Relaxed structures from a DFT study of the etch step (*Ge)3GeCl + HF(g) → (*Ge)2GeClF + *GeH (HF breaking the Ge-Ge back bond) on Ge(111), with one Cl on each top Ge atom

They can include metastable forms, forms that only their symmetry keeps from distorting, and reference structures, such as a clean host or a free molecule. Many lattices were held, and may come from another functional. Learned potentials proposed many of the starting structures, and made any amorphous part.

A slab (9 Cl, 1 F, 54 Ge and 10 H atoms), relaxed in r2SCAN+rVV10 with the first 27 atoms held:
74
Lattice="11.9997 0 0 -5.9999 10.3921 0 0 0 27.5" pbc="T T F"
H 0 0 6
H 4 0 6
H 8 0 6
H -2 3.464 6
H 2 3.464 6
H 6 3.464 6
H -4 6.928 6
H 0 6.928 6
H 4 6.928 6
Ge 0 0 7.541
Ge 4 0 7.541
Ge 8 0 7.541
Ge -2 3.464 7.541
Ge 2 3.464 7.541
Ge 6 3.464 7.541
Ge -4 6.928 7.541
Ge 0 6.928 7.541
Ge 4 6.928 7.541
Ge 0 2.309 8.357
Ge 4 2.309 8.357
Ge 8 2.309 8.357
Ge -2 5.773 8.357
Ge 2 5.773 8.357
Ge 6 5.773 8.357
Ge -4 9.237 8.357
Ge 0 9.237 8.357
Ge 4 9.237 8.357
Ge 0.001 2.312 10.795
Ge 4.002 2.31 10.796
Ge 7.999 2.31 10.796
Ge -1.999 5.774 10.795
Ge 2 5.775 10.796
Ge 5.998 5.777 10.794
Ge -3.999 9.24 10.794
Ge 0.002 9.24 10.796
Ge 3.998 9.241 10.795
Ge 2.003 1.156 11.617
Ge 6.002 1.155 11.625
Ge 10.002 1.157 11.619
Ge 0.002 4.62 11.62
Ge 4.002 4.619 11.618
Ge 8.001 4.619 11.613
Ge -1.997 8.084 11.614
Ge 2.003 8.083 11.621
Ge 6.002 8.085 11.613
Ge 1.994 1.163 14.07
Ge 5.993 1.16 14.08
Ge 9.995 1.161 14.072
Ge -0.005 4.626 14.073
Ge 3.993 4.623 14.069
Ge 7.993 4.622 14.066
Ge -2.002 8.092 14.067
Ge 1.997 8.088 14.072
Ge 5.991 8.089 14.062
Ge 11.997 0.002 14.845
Ge -4.005 6.934 14.83
Ge 3.999 6.93 14.844
Ge 3.992 0.006 14.855
Ge 7.998 0.003 14.852
Ge -2.003 3.47 14.852
Ge 1.996 3.471 14.854
Ge 5.994 3.472 14.851
Ge -0.002 6.935 14.854
Cl -1.999 3.465 17.01
Cl 2.008 3.466 17.012
Cl 6.004 3.478 17.009
Cl -3.971 6.915 17.006
Cl 0.009 6.935 17.012
Cl 4.038 6.937 16.999
Cl -2.006 10.384 17.013
Cl 2.013 10.383 17.009
Cl 6.008 10.356 17.006
H 6.312 7.896 18.45
F 6.045 8.048 19.324

A slab (9 Cl, 1 F, 54 Ge and 10 H atoms), relaxed in r2SCAN+rVV10 with the first 27 atoms held:
74
Lattice="11.9997 0 0 -5.9999 10.3921 0 0 0 27.5" pbc="T T F"
H 0 0 6
H 4 0 6
H 8 0 6
H -2 3.464 6
H 2 3.464 6
H 6 3.464 6
H -4 6.928 6
H 0 6.928 6
H 4 6.928 6
Ge 0 0 7.541
Ge 4 0 7.541
Ge 8 0 7.541
Ge -2 3.464 7.541
Ge 2 3.464 7.541
Ge 6 3.464 7.541
Ge -4 6.928 7.541
Ge 0 6.928 7.541
Ge 4 6.928 7.541
Ge 0 2.309 8.357
Ge 4 2.309 8.357
Ge 8 2.309 8.357
Ge -2 5.773 8.357
Ge 2 5.773 8.357
Ge 6 5.773 8.357
Ge -4 9.237 8.357
Ge 0 9.237 8.357
Ge 4 9.237 8.357
Ge -3.925 9.282 10.734
Ge -0.013 2.309 10.797
Ge 7.987 2.3 10.793
Ge 4.008 2.352 10.819
Ge -2.007 5.758 10.797
Ge 1.991 5.764 10.82
Ge 5.995 5.788 10.8
Ge 0.04 9.217 10.818
Ge 4.009 9.223 10.799
Ge 6.098 8.138 11.473
Ge 5.99 1.144 11.624
Ge 9.985 1.142 11.611
Ge 2.005 1.167 11.588
Ge 7.984 4.607 11.613
Ge -1.989 8.075 11.586
Ge -0.01 4.609 11.654
Ge 3.992 4.661 11.719
Ge 2.034 8.046 11.713
H 4.694 7.313 13.816
Ge 6.031 8.091 13.869
Ge 1.915 1.065 14.019
Ge -2.111 8.047 14.016
Ge 5.935 1.107 14.077
Ge 9.928 1.121 14.062
Ge -0.048 4.585 14.118
Ge 7.941 4.564 14.065
Ge 3.923 4.548 14.216
Ge 1.914 8.037 14.211
Ge 7.904 6.873 14.809
Ge -2.076 10.342 14.832
Ge 5.907 10.32 14.811
Ge 1.907 3.321 14.877
Ge 5.958 3.404 14.895
Ge 9.942 3.421 14.861
Ge -0.161 6.91 14.87
Ge 1.937 10.368 14.894
Ge 3.499 6.629 15.48
F 4.908 7.441 16.165
Cl 1.792 2.961 17.004
Cl 9.922 3.389 17.019
Cl 7.875 6.919 16.959
Cl -0.541 6.977 16.997
Cl 5.935 10.275 16.962
Cl -2.045 10.353 16.989
Cl 5.992 3.415 17.055
Cl 1.968 10.381 17.053
Cl 2.636 6.136 17.372

A slab (9 Cl, 1 F, 54 Ge and 10 H atoms), relaxed in r2SCAN+rVV10 with the first 27 atoms held:
74
Lattice="11.9997 0 0 -5.9999 10.3921 0 0 0 27.5" pbc="T T F"
H 0 0 6
H 4 0 6
H 8 0 6
H -2 3.464 6
H 2 3.464 6
H 6 3.464 6
H -4 6.928 6
H 0 6.928 6
H 4 6.928 6
Ge 0 0 7.541
Ge 4 0 7.541
Ge 8 0 7.541
Ge -2 3.464 7.541
Ge 2 3.464 7.541
Ge 6 3.464 7.541
Ge -4 6.928 7.541
Ge 0 6.928 7.541
Ge 4 6.928 7.541
Ge 0 2.309 8.357
Ge 4 2.309 8.357
Ge 8 2.309 8.357
Ge -2 5.773 8.357
Ge 2 5.773 8.357
Ge 6 5.773 8.357
Ge -4 9.237 8.357
Ge 0 9.237 8.357
Ge 4 9.237 8.357
Ge 0.003 2.301 10.794
Ge 4.004 2.301 10.795
Ge 8.003 2.305 10.796
Ge -1.998 5.769 10.795
Ge 2.003 5.768 10.794
Ge 6.003 5.768 10.795
Ge -3.997 9.231 10.797
Ge 0.003 9.233 10.796
Ge 4.003 9.233 10.795
Ge 2.004 1.149 11.62
Ge 6.005 1.15 11.621
Ge 10.003 1.149 11.62
Ge 0.003 4.611 11.612
Ge 4.004 4.611 11.613
Ge 8.004 4.614 11.62
Ge -1.995 8.077 11.622
Ge 2.004 8.077 11.616
Ge 6.004 8.077 11.621
Ge 2.005 1.142 14.074
Ge 6.008 1.141 14.075
Ge 10.005 1.14 14.073
Ge 0 4.608 14.064
Ge 4.011 4.604 14.063
Ge 8.005 4.606 14.074
Ge -1.996 8.074 14.076
Ge 2.009 8.071 14.065
Ge 6.008 8.069 14.072
Ge 2.007 3.458 14.837
Ge 0.012 6.917 14.841
Ge 4.007 6.912 14.839
Ge 10.006 3.449 14.855
Ge 6.007 3.45 14.857
Ge -3.993 6.914 14.855
Ge -1.992 10.383 14.856
Ge 2.008 10.375 14.857
Ge 6.006 10.376 14.855
Cl -1.974 3.452 17.013
Cl 2.015 3.462 17.005
Cl 6.003 3.456 17.014
Cl -3.988 6.912 17.013
Cl 0.025 6.905 17.007
Cl 3.998 6.895 16.997
Cl -5.981 10.372 17.013
Cl -1.983 10.379 17.014
Cl 2.019 10.358 17.014
H 1.964 5.697 18.401
F 2.015 5.775 19.322

A slab (9 Cl, 1 F, 54 Ge and 10 H atoms), relaxed in r2SCAN+rVV10 with the first 27 atoms held:
74
Lattice="11.9997 0 0 -5.9999 10.3921 0 0 0 27.5" pbc="T T F"
H 0 0 6
H 4 0 6
H 8 0 6
H -2 3.464 6
H 2 3.464 6
H 6 3.464 6
H -4 6.928 6
H 0 6.928 6
H 4 6.928 6
Ge 0 0 7.541
Ge 4 0 7.541
Ge 8 0 7.541
Ge -2 3.464 7.541
Ge 2 3.464 7.541
Ge 6 3.464 7.541
Ge -4 6.928 7.541
Ge 0 6.928 7.541
Ge 4 6.928 7.541
Ge 0 2.309 8.357
Ge 4 2.309 8.357
Ge 8 2.309 8.357
Ge -2 5.773 8.357
Ge 2 5.773 8.357
Ge 6 5.773 8.357
Ge -4 9.237 8.357
Ge 0 9.237 8.357
Ge 4 9.237 8.357
Ge -0.001 2.308 10.796
Ge 3.999 2.309 10.795
Ge 8.001 2.307 10.794
Ge -1.998 5.773 10.795
Ge 1.997 5.773 10.795
Ge 5.999 5.774 10.794
Ge -3.999 9.237 10.795
Ge 0 9.235 10.796
Ge 3.999 9.237 10.795
Ge 2.001 1.153 11.619
Ge 6.001 1.152 11.615
Ge 10.002 1.152 11.621
Ge 0.001 4.615 11.623
Ge 4 4.618 11.614
Ge 8.001 4.617 11.61
Ge -1.999 8.081 11.619
Ge 2.002 8.08 11.621
Ge 6.001 8.082 11.616
Ge 1.992 1.156 14.073
Ge 5.993 1.153 14.069
Ge 9.994 1.156 14.075
Ge -0.007 4.621 14.077
Ge 3.993 4.621 14.064
Ge 7.999 4.623 14.06
Ge -2.004 8.086 14.072
Ge 1.998 8.083 14.073
Ge 5.998 8.086 14.066
Ge 5.998 3.467 14.829
Ge 4.002 6.927 14.841
Ge 7.996 6.928 14.847
Ge 3.993 0.003 14.854
Ge 7.995 -0.001 14.853
Ge 1.997 3.466 14.851
Ge 9.993 3.464 14.855
Ge -0.002 6.931 14.853
Ge 5.994 10.39 14.855
Cl 6.008 3.446 17.002
Cl 2.018 3.466 17.009
Cl 9.989 3.464 17.013
Cl 0.006 6.928 17.01
Cl 4.033 6.908 17
Cl 7.986 6.903 17.009
Cl -1.999 10.383 17.012
Cl 2.001 10.381 17.011
Cl 6.001 10.375 17.012
H 5.983 5.539 18.422
F 6.018 5.738 19.326

A slab (9 Cl, 1 F, 54 Ge and 10 H atoms), relaxed in r2SCAN+rVV10 with the first 27 atoms held:
74
Lattice="11.9997 0 0 -5.9999 10.3921 0 0 0 27.5" pbc="T T F"
H 0 0 6
H 4 0 6
H 8 0 6
H -2 3.464 6
H 2 3.464 6
H 6 3.464 6
H -4 6.928 6
H 0 6.928 6
H 4 6.928 6
Ge 0 0 7.541
Ge 4 0 7.541
Ge 8 0 7.541
Ge -2 3.464 7.541
Ge 2 3.464 7.541
Ge 6 3.464 7.541
Ge -4 6.928 7.541
Ge 0 6.928 7.541
Ge 4 6.928 7.541
Ge 0 2.309 8.357
Ge 4 2.309 8.357
Ge 8 2.309 8.357
Ge -2 5.773 8.357
Ge 2 5.773 8.357
Ge 6 5.773 8.357
Ge -4 9.237 8.357
Ge 0 9.237 8.357
Ge 4 9.237 8.357
Ge -0.009 2.297 10.799
Ge 4.002 2.299 10.771
Ge 8.01 2.3 10.799
Ge -2 5.768 10.791
Ge 1.995 5.775 10.798
Ge 6.004 5.776 10.798
Ge -4.003 9.225 10.797
Ge 0.007 9.226 10.797
Ge 4 9.234 10.811
Ge 2.008 1.15 11.583
Ge 5.998 1.151 11.587
Ge -0.002 4.609 11.611
Ge 4.001 4.604 11.575
Ge 8.003 4.612 11.614
Ge -1.996 8.074 11.614
Ge 10.001 1.142 11.669
Ge 2.006 8.079 11.658
Ge 5.998 8.08 11.655
Ge 2.012 1.145 14.015
Ge 5.998 1.148 14.019
Ge 4.002 4.572 14.003
Ge 10.006 1.139 14.149
Ge 0 4.614 14.062
Ge 8.005 4.613 14.065
Ge -1.997 8.078 14.067
Ge 2.001 8.088 14.129
Ge 6.004 8.083 14.126
Ge 4.006 0.001 14.825
Ge 2.004 3.447 14.813
Ge 6.003 3.449 14.817
Ge 4.003 6.853 14.802
Ge 0.055 0.016 14.89
Ge 7.959 0.022 14.894
Ge -1.995 3.465 14.866
Ge -3.991 6.917 14.858
Ge -0.001 6.917 14.857
F 4.018 9.293 16.523
Cl 0.5 0.243 16.995
Cl 7.542 0.258 17.003
Cl -1.985 3.495 17.028
Cl 2.043 3.496 16.972
Cl 5.978 3.496 16.976
Cl 4.014 6.513 16.992
Cl -3.985 6.915 17.021
Cl 0.007 6.909 17.021
H 4.019 8.49 17.031
Cl -1.977 10.388 16.981

A slab (9 Cl, 1 F, 54 Ge and 10 H atoms), relaxed in r2SCAN+rVV10 with the first 27 atoms held:
74
Lattice="11.9997 0 0 -5.9999 10.3921 0 0 0 27.5" pbc="T T F"
H 0 0 6
H 4 0 6
H 8 0 6
H -2 3.464 6
H 2 3.464 6
H 6 3.464 6
H -4 6.928 6
H 0 6.928 6
H 4 6.928 6
Ge 0 0 7.541
Ge 4 0 7.541
Ge 8 0 7.541
Ge -2 3.464 7.541
Ge 2 3.464 7.541
Ge 6 3.464 7.541
Ge -4 6.928 7.541
Ge 0 6.928 7.541
Ge 4 6.928 7.541
Ge 0 2.309 8.357
Ge 4 2.309 8.357
Ge 8 2.309 8.357
Ge -2 5.773 8.357
Ge 2 5.773 8.357
Ge 6 5.773 8.357
Ge -4 9.237 8.357
Ge 0 9.237 8.357
Ge 4 9.237 8.357
Ge 0.008 2.306 10.794
Ge 4.008 2.304 10.795
Ge 8.007 2.307 10.796
Ge -1.994 5.772 10.795
Ge 2.009 5.77 10.794
Ge 6.01 5.771 10.795
Ge -3.992 9.236 10.796
Ge 0.006 9.236 10.795
Ge 4.007 9.237 10.795
Ge 2.008 1.152 11.621
Ge 6.009 1.152 11.624
Ge 10.008 1.153 11.621
Ge 0.009 4.616 11.612
Ge 4.011 4.614 11.613
Ge 8.009 4.615 11.621
Ge -1.991 8.08 11.622
Ge 2.008 8.08 11.614
Ge 6.008 8.08 11.617
Ge 2.015 1.147 14.075
Ge 6.015 1.151 14.077
Ge 10.014 1.151 14.075
Ge 0.012 4.612 14.063
Ge 4.019 4.611 14.063
Ge 8.015 4.613 14.075
Ge -1.984 8.082 14.076
Ge 2.015 8.083 14.064
Ge 6.015 8.08 14.069
Ge 2.018 3.461 14.84
Ge -3.984 6.923 14.848
Ge 0.021 6.921 14.84
Ge 4.015 6.921 14.832
Ge -1.984 3.459 14.86
Ge 6.016 3.459 14.859
Ge -5.985 10.386 14.858
Ge -1.982 10.388 14.862
Ge 2.016 10.386 14.859
Cl -1.967 3.459 17.017
Cl 2.026 3.479 17.006
Cl 6.007 3.463 17.017
Cl -3.983 6.925 17.006
Cl 0.04 6.905 17.006
Cl 4.013 6.913 16.993
Cl -5.978 10.374 17.015
Cl -1.98 10.379 17.02
Cl 2.027 10.365 17.017
H 2.035 5.791 18.41
F 2.039 5.786 19.336

A slab (9 Cl, 1 F, 54 Ge and 10 H atoms), relaxed in r2SCAN+rVV10 with the first 27 atoms held:
74
Lattice="11.9997 0 0 -5.9999 10.3921 0 0 0 27.5" pbc="T T F"
H 0 0 6
H 4 0 6
H 8 0 6
H -2 3.464 6
H 2 3.464 6
H 6 3.464 6
H -4 6.928 6
H 0 6.928 6
H 4 6.928 6
Ge 0 0 7.541
Ge 4 0 7.541
Ge 8 0 7.541
Ge -2 3.464 7.541
Ge 2 3.464 7.541
Ge 6 3.464 7.541
Ge -4 6.928 7.541
Ge 0 6.928 7.541
Ge 4 6.928 7.541
Ge 0 2.309 8.358
Ge 4 2.309 8.358
Ge 8 2.309 8.358
Ge -2 5.773 8.358
Ge 2 5.773 8.358
Ge 6 5.773 8.358
Ge -4 9.237 8.358
Ge 0 9.237 8.358
Ge 4 9.237 8.358
Ge -0.066 9.275 10.735
Ge 0.013 2.305 10.795
Ge 3.996 2.349 10.82
Ge 8.018 2.305 10.799
Ge -1.989 5.759 10.799
Ge 2.01 5.787 10.802
Ge 6.017 5.763 10.82
Ge -4.034 9.222 10.819
Ge 3.997 9.224 10.801
Ge 1.914 8.136 11.478
Ge 2.013 1.148 11.627
Ge 10.022 1.142 11.62
Ge 6.003 1.16 11.585
Ge 0.024 4.61 11.62
Ge -2.003 8.077 11.586
Ge 8.019 4.606 11.655
Ge 4.019 4.659 11.711
Ge 5.977 8.046 11.71
H 3.314 7.321 13.833
Ge 1.974 8.097 13.876
Ge 6.094 1.068 14.017
Ge -1.879 8.047 14.018
Ge 2.074 1.11 14.08
Ge 10.078 1.119 14.073
Ge 0.069 4.567 14.073
Ge 8.063 4.584 14.12
Ge 4.086 4.553 14.21
Ge 6.096 8.037 14.207
Ge 0.108 6.876 14.819
Ge -1.912 10.343 14.832
Ge 2.098 10.323 14.822
Ge 6.104 3.325 14.868
Ge -1.926 3.42 14.871
Ge 2.056 3.407 14.895
Ge -3.828 6.91 14.867
Ge -5.924 10.366 14.895
Ge 4.513 6.629 15.47
F 3.115 7.442 16.176
Cl 6.227 2.948 16.993
Cl -1.899 3.398 17.029
Cl 0.147 6.917 16.969
Cl -3.436 6.984 16.992
Cl 2.074 10.266 16.972
Cl -1.94 10.358 16.989
Cl 2.03 3.417 17.055
Cl -5.95 10.371 17.055
Cl 5.396 6.123 17.35
